Relaxed structures: Fm-3m Li2Te(110) on Fm-3m BaS(100)

4 cells of Li2Te(110) on 6 of BaS(100), with [001] along [001]; the film is strained by +4.5% and −1.5% in the plane and −0.2% along its normal. The learned potential PET-MAD placed the film on the substrate, for up to three pairs of terminations. DFT then relaxed up to 6 Å on each side of the interface, with the rest of the substrate held and the rest of the film rigid, and the same atoms of each slab alone.

The interface (36 Ba, 64 Li, 36 S and 32 Te atoms), relaxed in r2SCAN+rVV10:
168
Lattice="4.517 4.517 0 -13.551 13.551 0 0 0 48" pbc="T T F"
S 0.002 0.002 6.641
Ba -2.255 2.259 6.635
S -4.515 4.519 6.641
S 0.002 4.519 6.641
Ba -6.772 6.776 6.635
Ba -2.255 6.776 6.635
S -9.032 9.036 6.641
S -4.515 9.036 6.641
Ba -11.289 11.293 6.635
Ba -6.772 11.293 6.635
S -9.032 13.553 6.641
Ba -11.289 15.81 6.635
Ba 0.004 0.004 9.775
S -2.257 2.264 9.767
S 2.26 2.264 9.767
Ba -4.513 4.521 9.775
Ba 0.004 4.521 9.775
S -6.774 6.781 9.767
S -2.257 6.781 9.767
Ba -9.03 9.038 9.775
Ba -4.513 9.038 9.775
S -11.291 11.298 9.767
S -6.774 11.298 9.767
Ba -9.03 13.555 9.775
S 0 0 12.984
Ba -2.259 2.259 12.984
Ba 2.259 2.259 12.984
S -4.517 4.517 12.984
S 0 4.517 12.984
Ba -6.776 6.776 12.984
Ba -2.259 6.776 12.984
S -9.034 9.034 12.984
S -4.517 9.034 12.984
Ba -11.293 11.292 12.984
Ba -6.776 11.292 12.984
S -9.034 13.551 12.984
Ba 0 0 16.178
S -2.259 2.259 16.178
S 2.259 2.259 16.178
Ba -4.517 4.517 16.178
Ba 0 4.517 16.178
S -6.776 6.776 16.178
S -2.259 6.776 16.178
Ba -9.034 9.034 16.178
Ba -4.517 9.034 16.178
S -11.293 11.292 16.178
S -6.776 11.292 16.178
Ba -9.034 13.551 16.178
S 4.464 4.501 19.325
S -0.014 8.981 19.325
Ba -2.232 2.283 19.357
Ba -2.302 6.763 19.373
S -4.516 9.04 19.365
Ba -6.815 11.253 19.411
Ba -2.286 11.311 19.356
S -4.563 13.503 19.449
S -9.029 13.551 19.367
Ba -11.305 15.764 19.374
Ba -6.756 15.779 19.355
S 0.035 4.552 19.484
S -6.648 6.748 22.384
Ba -0.078 8.98 22.428
S -11.318 11.412 22.382
Ba -9.086 17.982 22.428
S -2.132 2.38 22.495
S -2.416 6.692 22.589
Ba -4.555 9.078 22.551
S -6.908 11.157 22.611
Ba -8.99 13.509 22.558
S -11.38 15.649 22.588
Ba 0.089 4.607 22.663
Ba -4.613 13.453 22.767
Li -2.154 2.354 24.86
Li -11.216 15.399 24.948
Li -2.669 6.877 24.95
Li -6.736 11.32 25.065
Te -3.988 10.884 25.605
Te -7.159 14.069 25.604
Te 3.044 4.31 25.68
Te -0.197 7.548 25.678
Li -1.459 10.055 25.851
Li -8.015 16.588 25.873
Li -5.011 13.038 26.72
Li 0.931 5.436 26.929
Te -4.328 6.915 27.64
Te -11.137 13.727 27.639
Te -0.911 3.591 27.729
Li 1.944 2.896 27.835
Li -1.608 6.446 27.832
Li -7.131 7.481 27.77
Li -4.984 9.691 27.776
Te -7.77 10.281 27.785
Li -10.564 10.921 27.771
Li -8.357 13.07 27.772
Li -0.292 0.822 27.884
Li -3.683 4.209 27.881
Li -2.097 2.404 30.069
Te 2.992 4.105 30.068
Li 0.176 4.678 30.068
Li -5.485 5.791 30.069
Te -0.396 7.493 30.068
Li -3.212 8.065 30.068
Li -8.873 9.179 30.069
Te -3.784 10.881 30.068
Li -6.599 11.453 30.068
Li -12.26 12.567 30.069
Te -7.171 14.268 30.068
Li -9.987 14.841 30.068
Li -0.388 0.725 32.356
Li 1.855 2.968 32.356
Te -0.96 3.541 32.356
Li -3.776 4.113 32.356
Li -1.532 6.356 32.356
Te -4.348 6.928 32.356
Li -7.164 7.501 32.356
Li -4.92 9.744 32.356
Te -7.736 10.316 32.356
Li -10.552 10.888 32.356
Li -8.308 13.131 32.356
Te -11.124 13.704 32.356
Li -2.097 2.404 34.644
Te 2.992 4.105 34.643
Li 0.176 4.678 34.643
Li -5.485 5.791 34.644
Te -0.396 7.493 34.643
Li -3.212 8.065 34.643
Li -8.873 9.179 34.644
Te -3.784 10.881 34.643
Li -6.599 11.453 34.643
Li -12.26 12.567 34.644
Te -7.171 14.268 34.643
Li -9.987 14.841 34.643
Li -0.388 0.725 36.931
Li 1.855 2.968 36.931
Te -0.96 3.541 36.931
Li -3.776 4.113 36.931
Li -1.532 6.356 36.931
Te -4.348 6.928 36.931
Li -7.164 7.501 36.931
Li -4.92 9.744 36.931
Te -7.736 10.316 36.931
Li -10.552 10.888 36.931
Li -8.308 13.131 36.931
Te -11.124 13.704 36.931
Li -2.084 2.414 39.219
Te 2.994 4.103 39.227
Li 0.159 4.662 39.224
Li -5.472 5.802 39.219
Te -0.394 7.491 39.227
Li -3.229 8.049 39.224
Li -8.86 9.189 39.219
Te -3.782 10.879 39.227
Li -6.617 11.437 39.224
Li -12.247 12.577 39.219
Te -7.17 14.267 39.227
Li -10.005 14.825 39.224
Li -0.249 0.859 41.298
Li 1.717 2.827 41.299
Li -3.636 4.247 41.298
Li -1.67 6.215 41.299
Li -7.024 7.634 41.298
Li -5.058 9.603 41.299
Li -10.412 11.022 41.298
Li -8.446 12.99 41.299
Te -0.959 3.536 41.477
Te -4.347 6.924 41.477
Te -7.734 10.312 41.477
Te -11.122 13.699 41.477

The strained slab of Fm-3m Li2Te(110) alone (64 Li and 32 Te atoms), relaxed in r2SCAN+rVV10:
96
Lattice="4.517 4.517 0 -13.551 13.551 0 0 0 30.24" pbc="T T F"
Te 2.973 4.081 7.141
Te -0.413 7.468 7.141
Te -3.803 10.855 7.14
Te -7.191 14.243 7.14
Li 0.29 4.786 7.325
Li 2.261 6.757 7.338
Li -3.095 8.174 7.329
Li -1.125 10.146 7.332
Li -6.482 11.565 7.332
Li -4.512 13.536 7.328
Li -9.871 14.954 7.334
Li -7.902 16.926 7.327
Li -0.416 0.686 9.397
Li 1.848 2.963 9.398
Te -0.979 3.519 9.396
Li -3.81 4.08 9.398
Li -1.535 6.35 9.398
Te -4.368 6.906 9.396
Li -7.199 7.466 9.397
Li -4.924 9.736 9.397
Te -7.756 10.294 9.396
Li -10.586 10.852 9.396
Li -8.311 13.124 9.398
Te -11.145 13.681 9.396
Li -2.119 2.382 11.692
Te 2.97 4.084 11.691
Li 0.154 4.657 11.691
Li -5.507 5.77 11.692
Te -0.418 7.472 11.691
Li -3.233 8.044 11.691
Li -8.894 9.158 11.692
Te -3.805 10.86 11.691
Li -6.621 11.432 11.691
Li -12.282 12.546 11.692
Te -7.193 14.248 11.691
Li -10.009 14.82 11.691
Li -0.41 0.704 13.979
Li 1.833 2.947 13.979
Te -0.982 3.52 13.979
Li -3.798 4.092 13.979
Li -1.554 6.335 13.979
Te -4.37 6.907 13.979
Li -7.186 7.48 13.979
Li -4.942 9.723 13.979
Te -7.758 10.295 13.979
Li -10.573 10.867 13.979
Li -8.33 13.11 13.979
Te -11.146 13.683 13.979
Li -2.119 2.382 16.267
Te 2.97 4.084 16.266
Li 0.154 4.657 16.266
Li -5.507 5.77 16.267
Te -0.418 7.472 16.266
Li -3.233 8.044 16.266
Li -8.894 9.158 16.267
Te -3.805 10.86 16.266
Li -6.621 11.432 16.266
Li -12.282 12.546 16.267
Te -7.193 14.248 16.266
Li -10.009 14.82 16.266
Li -0.41 0.704 18.554
Li 1.833 2.947 18.555
Te -0.982 3.52 18.554
Li -3.798 4.092 18.554
Li -1.554 6.335 18.555
Te -4.37 6.907 18.554
Li -7.186 7.48 18.554
Li -4.942 9.723 18.555
Te -7.758 10.295 18.554
Li -10.573 10.867 18.554
Li -8.33 13.11 18.555
Te -11.146 13.683 18.554
Li -2.106 2.393 20.842
Te 2.972 4.082 20.85
Li 0.137 4.641 20.847
Li -5.494 5.781 20.842
Te -0.416 7.47 20.85
Li -3.251 8.028 20.847
Li -8.881 9.168 20.842
Te -3.804 10.858 20.85
Li -6.639 11.416 20.847
Li -12.269 12.556 20.842
Te -7.191 14.246 20.85
Li -10.027 14.804 20.847
Li -0.271 0.838 22.921
Li 1.695 2.806 22.922
Li -3.658 4.226 22.921
Li -1.692 6.194 22.922
Li -7.046 7.613 22.921
Li -5.08 9.582 22.922
Li -10.434 11.001 22.921
Li -8.468 12.969 22.922
Te -0.981 3.515 23.1
Te -4.369 6.903 23.1
Te -7.756 10.291 23.1
Te -11.144 13.678 23.1
